Relaxed structures: CaMoO4

In CaMoO4, one Mo atom in 6 was replaced by V or Nb. All runs used one cell of 36 atoms, in which the atoms and the lattice relaxed.

CaMoO4 (I41/amd), relaxed in HSE06:
{"group": "I4_1/amd", "origin": 2, "cell": {"a": 7.377, "c": 6.62}, "sites": [["Ca", "4a", 0, 0.25, 0.875], ["Mo", "4b", 0, 0.25, 0.375], ["O", "16h", 0, 0.0629, 0.2116]]}

V substituting for Mo in CaMoO4 (I41/amd), 1 in 6, spin-polarized, relaxed in HSE06:
{"group": "I-4m2", "cell": {"a": 7.372, "c": 19.757}, "sites": [["Ca", "2b", 0, 0, 0.5], ["Ca", "2c", 0, 0.5, 0.25], ["Ca", "4e", 0, 0, 0.1671], ["Ca", "4f", 0, 0.5, 0.5856], ["Mo", "2a", 0, 0, 0], ["Mo", "4e", 0, 0, 0.3327], ["Mo", "4f", 0, 0.5, 0.0829], ["O", "8i", 0, 0.1869, 0.6124], ["O", "8i", 0, 0.187, 0.9451], ["O", "8i", 0, 0.1871, 0.278], ["O", "8i", 0, 0.3126, 0.4716], ["O", "8i", 0, 0.3126, 0.1377], ["O", "8i", 0, 0.3173, 0.8022], ["V", "2d", 0, 0.5, 0.75]]}

V substituting for Mo in CaMoO4 (I41/amd), 1 in 6, spin-polarized, relaxed in PBEsol:
{"group": "I-4m2", "cell": {"a": 7.333, "c": 19.564}, "sites": [["Ca", "2b", 0, 0, 0.5], ["Ca", "2d", 0, 0.5, 0.75], ["Ca", "4e", 0, 0, 0.1632], ["Ca", "4f", 0, 0.5, 0.083], ["Mo", "2c", 0, 0.5, 0.25], ["Mo", "4e", 0, 0, 0.3328], ["Mo", "4f", 0, 0.5, 0.5825], ["O", "8i", 0, 0.185, 0.0531], ["O", "8i", 0, 0.1893, 0.3887], ["O", "8i", 0, 0.19, 0.7226], ["O", "8i", 0, 0.3106, 0.5268], ["O", "8i", 0, 0.3107, 0.1941], ["O", "8i", 0, 0.3111, 0.8615], ["V", "2a", 0, 0, 0]]}

V substituting for Mo in CaMoO4 (I41/amd), 1 in 6, spin-polarized, relaxed in r2SCAN:
{"group": "I-4m2", "cell": {"a": 7.351, "c": 19.693}, "sites": [["Ca", "2b", 0, 0, 0.5], ["Ca", "2c", 0, 0.5, 0.25], ["Ca", "4e", 0, 0, 0.1671], ["Ca", "4f", 0, 0.5, 0.5861], ["Mo", "2a", 0, 0, 0], ["Mo", "4e", 0, 0, 0.3326], ["Mo", "4f", 0, 0.5, 0.0828], ["O", "8i", 0, 0.1883, 0.6118], ["O", "8i", 0, 0.1886, 0.9444], ["O", "8i", 0, 0.1887, 0.2772], ["O", "8i", 0, 0.311, 0.4724], ["O", "8i", 0, 0.3113, 0.1383], ["O", "8i", 0, 0.3155, 0.8027], ["V", "2d", 0, 0.5, 0.75]]}

V substituting for Mo in CaMoO4 (I41/amd), 1 in 6, spin-polarized, relaxed in r2SCAN+rVV10:
{"group": "I-4m2", "cell": {"a": 7.315, "c": 19.622}, "sites": [["Ca", "2b", 0, 0, 0.5], ["Ca", "2d", 0, 0.5, 0.75], ["Ca", "4e", 0, 0, 0.1639], ["Ca", "4f", 0, 0.5, 0.0828], ["Mo", "2c", 0, 0.5, 0.25], ["Mo", "4e", 0, 0, 0.333], ["Mo", "4f", 0, 0.5, 0.5827], ["O", "8i", 0, 0.1853, 0.0529], ["O", "8i", 0, 0.1895, 0.3888], ["O", "8i", 0, 0.1897, 0.7223], ["O", "8i", 0, 0.3106, 0.5271], ["O", "8i", 0, 0.3107, 0.1942], ["O", "8i", 0, 0.311, 0.8614], ["V", "2a", 0, 0, 0]]}

Nb substituting for Mo in CaMoO4 (I41/amd), 1 in 6, spin-polarized, relaxed in HSE06:
{"group": "I-4m2", "cell": {"a": 7.393, "c": 19.968}, "sites": [["Ca", "2b", 0, 0, 0.5], ["Ca", "2c", 0, 0.5, 0.25], ["Ca", "4e", 0, 0, 0.1647], ["Ca", "4f", 0, 0.5, 0.5829], ["Mo", "2a", 0, 0, 0], ["Mo", "4e", 0, 0, 0.3328], ["Mo", "4f", 0, 0.5, 0.0832], ["Nb", "2d", 0, 0.5, 0.75], ["O", "8i", 0, 0.1871, 0.2788], ["O", "8i", 0, 0.1872, 0.9461], ["O", "8i", 0, 0.1873, 0.6132], ["O", "8i", 0, 0.307, 0.8078], ["O", "8i", 0, 0.3129, 0.471], ["O", "8i", 0, 0.3136, 0.1374]]}

Nb substituting for Mo in CaMoO4 (I41/amd), 1 in 6, spin-polarized, relaxed in PBEsol:
{"group": "I-4m2", "cell": {"a": 7.355, "c": 19.765}, "sites": [["Ca", "2b", 0, 0, 0.5], ["Ca", "2c", 0, 0.5, 0.25], ["Ca", "4e", 0, 0, 0.1648], ["Ca", "4f", 0, 0.5, 0.5842], ["Mo", "2a", 0, 0, 0], ["Mo", "4e", 0, 0, 0.3325], ["Mo", "4f", 0, 0.5, 0.0831], ["Nb", "2d", 0, 0.5, 0.75], ["O", "8i", 0, 0.1892, 0.6122], ["O", "8i", 0, 0.1895, 0.2777], ["O", "8i", 0, 0.1897, 0.9452], ["O", "8i", 0, 0.3054, 0.8088], ["O", "8i", 0, 0.3101, 0.4718], ["O", "8i", 0, 0.3118, 0.1385]]}

Nb substituting for Mo in CaMoO4 (I41/amd), 1 in 6, spin-polarized, relaxed in r2SCAN:
{"group": "I-4m2", "cell": {"a": 7.374, "c": 19.892}, "sites": [["Ca", "2b", 0, 0, 0.5], ["Ca", "2c", 0, 0.5, 0.25], ["Ca", "4e", 0, 0, 0.1647], ["Ca", "4f", 0, 0.5, 0.5835], ["Mo", "2a", 0, 0, 0], ["Mo", "4e", 0, 0, 0.3326], ["Mo", "4f", 0, 0.5, 0.0831], ["Nb", "2d", 0, 0.5, 0.75], ["O", "8i", 0, 0.1886, 0.6126], ["O", "8i", 0, 0.1886, 0.278], ["O", "8i", 0, 0.1889, 0.9455], ["O", "8i", 0, 0.3057, 0.8084], ["O", "8i", 0, 0.3111, 0.4717], ["O", "8i", 0, 0.3124, 0.1382]]}

Nb substituting for Mo in CaMoO4 (I41/amd), 1 in 6, spin-polarized, relaxed in r2SCAN+rVV10:
{"group": "I-4m2", "cell": {"a": 7.34, "c": 19.815}, "sites": [["Ca", "2b", 0, 0, 0.5], ["Ca", "2c", 0, 0.5, 0.25], ["Ca", "4e", 0, 0, 0.1648], ["Ca", "4f", 0, 0.5, 0.5836], ["Mo", "2a", 0, 0, 0], ["Mo", "4e", 0, 0, 0.3327], ["Mo", "4f", 0, 0.5, 0.0832], ["Nb", "2d", 0, 0.5, 0.75], ["O", "8i", 0, 0.1893, 0.2778], ["O", "8i", 0, 0.1893, 0.6122], ["O", "8i", 0, 0.1896, 0.9453], ["O", "8i", 0, 0.3052, 0.8087], ["O", "8i", 0, 0.3104, 0.4717], ["O", "8i", 0, 0.3117, 0.1385]]}
